Relaxed structures: Pt2SnBi

One point defect at a time was put into Pt2SnBi: Bi-on-Pt antisite; N interstitial. The perfect cell has 32 atoms. Its lattice was held, and the atoms relaxed.

Pt2SnBi (P-6m2), relaxed in r2SCAN:
{"group": "P-6m2", "cell": {"a": 4.256, "c": 5.512}, "sites": [["Bi", "1f", "2/3", "1/3", 0.5], ["Pt", "2g", 0, 0, 0.245], ["Sn", "1c", "1/3", "2/3", 0]]}

Pt2SnBi (P-6m2), relaxed in PBEsol:
{"group": "P-6m2", "cell": {"a": 4.241, "c": 5.469}, "sites": [["Bi", "1f", "2/3", "1/3", 0.5], ["Pt", "2g", 0, 0, 0.2454], ["Sn", "1c", "1/3", "2/3", 0]]}

Pt2SnBi (P-6m2), relaxed in r2SCAN+D3(BJ):
{"group": "P-6m2", "cell": {"a": 4.232, "c": 5.488}, "sites": [["Bi", "1f", "2/3", "1/3", 0.5], ["Pt", "2g", 0, 0, 0.2451], ["Sn", "1c", "1/3", "2/3", 0]]}

A neutral Bi-on-Pt antisite in Pt2SnBi (P-6m2), 32-atom cell, relaxed in r2SCAN:
{"group": "P3m1", "cell": {"a": 8.513, "c": 11.023}, "sites": [["Bi", "1b", "1/3", "2/3", 0.1173], ["Bi", "1c", "2/3", "1/3", 0.248], ["Bi", "1c", "2/3", "1/3", 0.7438], ["Bi", "3d", 0.158, 0.316, 0.2619], ["Bi", "3d", 0.167, 0.334, 0.7489], ["Pt", "1b", "1/3", "2/3", 0.3818], ["Pt", "1b", "1/3", "2/3", 0.6241], ["Pt", "1b", "1/3", "2/3", 0.8721], ["Pt", "3d", 0.3267, 0.1633, 0.8746], ["Pt", "3d", 0.331, 0.1655, 0.6232], ["Pt", "3d", 0.3328, 0.1664, 0.1221], ["Pt", "3d", 0.341, 0.1705, 0.3809], ["Sn", "1a", 0, 0, 0.0028], ["Sn", "1a", 0, 0, 0.5045], ["Sn", "3d", 0.0015, 0.5008, 0.5019], ["Sn", "3d", 0.5127, 0.0253, 0.9885]]}

A neutral Bi-on-Pt antisite in Pt2SnBi (P-6m2), 32-atom cell, relaxed in PBEsol:
{"group": "P3m1", "cell": {"a": 8.482, "c": 10.937}, "sites": [["Bi", "1b", "1/3", "2/3", 0.1189], ["Bi", "1c", "2/3", "1/3", 0.2467], ["Bi", "1c", "2/3", "1/3", 0.7444], ["Bi", "3d", 0.1576, 0.3153, 0.2622], ["Bi", "3d", 0.1671, 0.3341, 0.7486], ["Pt", "1b", "1/3", "2/3", 0.3812], ["Pt", "1b", "1/3", "2/3", 0.624], ["Pt", "1b", "1/3", "2/3", 0.8726], ["Pt", "3d", 0.3258, 0.1629, 0.8745], ["Pt", "3d", 0.3313, 0.1656, 0.6233], ["Pt", "3d", 0.3323, 0.1662, 0.1223], ["Pt", "3d", 0.3427, 0.1714, 0.3804], ["Sn", "1a", 0, 0, 0.0029], ["Sn", "1a", 0, 0, 0.5043], ["Sn", "3d", 0.0015, 0.5008, 0.5021], ["Sn", "3d", 0.5124, 0.0247, 0.9883]]}

A neutral Bi-on-Pt antisite in Pt2SnBi (P-6m2), 32-atom cell, relaxed in r2SCAN+D3(BJ):
{"group": "P3m1", "cell": {"a": 8.464, "c": 10.976}, "sites": [["Bi", "1a", 0, 0, 0.1175], ["Bi", "1b", "1/3", "2/3", 0.2478], ["Bi", "1b", "1/3", "2/3", 0.7441], ["Bi", "3d", 0.3327, 0.1663, 0.7487], ["Bi", "3d", 0.3503, 0.1752, 0.2619], ["Pt", "1a", 0, 0, 0.3815], ["Pt", "1a", 0, 0, 0.6241], ["Pt", "1a", 0, 0, 0.8724], ["Pt", "3d", 0.008, 0.504, 0.3808], ["Pt", "3d", 0.5002, 0.0004, 0.1221], ["Pt", "3d", 0.5012, 0.0025, 0.6233], ["Pt", "3d", 0.5035, 0.007, 0.8745], ["Sn", "1c", "2/3", "1/3", 0.0031], ["Sn", "1c", "2/3", "1/3", 0.5039], ["Sn", "3d", 0.1659, 0.3318, 0.502], ["Sn", "3d", 0.179, 0.358, 0.9885]]}

A neutral N interstitial in Pt2SnBi (P-6m2), 32-atom cell, relaxed in r2SCAN:
{"group": "P3m1", "cell": {"a": 8.513, "c": 11.023}, "sites": [["Bi", "1c", "2/3", "1/3", 0.2558], ["Bi", "1c", "2/3", "1/3", 0.7526], ["Bi", "3d", 0.1678, 0.3356, 0.2428], ["Bi", "3d", 0.169, 0.338, 0.749], ["N", "1a", 0, 0, 0.3613], ["Pt", "1b", "1/3", "2/3", 0.1171], ["Pt", "1b", "1/3", "2/3", 0.3728], ["Pt", "1b", "1/3", "2/3", 0.6172], ["Pt", "1b", "1/3", "2/3", 0.8756], ["Pt", "3d", 0.3314, 0.1657, 0.8734], ["Pt", "3d", 0.3324, 0.1662, 0.3701], ["Pt", "3d", 0.3349, 0.1674, 0.1178], ["Pt", "3d", 0.3433, 0.1716, 0.6184], ["Sn", "1a", 0, 0, 0.5445], ["Sn", "1a", 0, 0, 0.9948], ["Sn", "3d", 0.5009, 0.0017, 0.4938], ["Sn", "3d", 0.5012, 0.0023, 0.9957]]}

A neutral N interstitial in Pt2SnBi (P-6m2), 32-atom cell, relaxed in PBEsol:
{"group": "P3m1", "cell": {"a": 8.482, "c": 10.937}, "sites": [["Bi", "1c", "2/3", "1/3", 0.2564], ["Bi", "1c", "2/3", "1/3", 0.7533], ["Bi", "3d", 0.1679, 0.3359, 0.2424], ["Bi", "3d", 0.1688, 0.3377, 0.7487], ["N", "1a", 0, 0, 0.3593], ["Pt", "1b", "1/3", "2/3", 0.1168], ["Pt", "1b", "1/3", "2/3", 0.3724], ["Pt", "1b", "1/3", "2/3", 0.6174], ["Pt", "1b", "1/3", "2/3", 0.8749], ["Pt", "3d", 0.3293, 0.1647, 0.3705], ["Pt", "3d", 0.3306, 0.1653, 0.8734], ["Pt", "3d", 0.3361, 0.1681, 0.1183], ["Pt", "3d", 0.3441, 0.1721, 0.6188], ["Sn", "1a", 0, 0, 0.5448], ["Sn", "1a", 0, 0, 0.9957], ["Sn", "3d", 0.5008, 0.0015, 0.4934], ["Sn", "3d", 0.5011, 0.0023, 0.9956]]}

A neutral N interstitial in Pt2SnBi (P-6m2), 32-atom cell, relaxed in r2SCAN+D3(BJ):
{"group": "P3m1", "cell": {"a": 8.464, "c": 10.976}, "sites": [["Bi", "1c", "2/3", "1/3", 0.2557], ["Bi", "1c", "2/3", "1/3", 0.7531], ["Bi", "3d", 0.1679, 0.3359, 0.2426], ["Bi", "3d", 0.1689, 0.3378, 0.7488], ["N", "1a", 0, 0, 0.3604], ["Pt", "1b", "1/3", "2/3", 0.1169], ["Pt", "1b", "1/3", "2/3", 0.3727], ["Pt", "1b", "1/3", "2/3", 0.6173], ["Pt", "1b", "1/3", "2/3", 0.8753], ["Pt", "3d", 0.3309, 0.1654, 0.8735], ["Pt", "3d", 0.3322, 0.1661, 0.3703], ["Pt", "3d", 0.3355, 0.1678, 0.118], ["Pt", "3d", 0.3437, 0.1718, 0.6187], ["Sn", "1a", 0, 0, 0.5442], ["Sn", "1a", 0, 0, 0.9954], ["Sn", "3d", 0.5008, 0.0016, 0.4938], ["Sn", "3d", 0.5011, 0.0022, 0.9955]]}
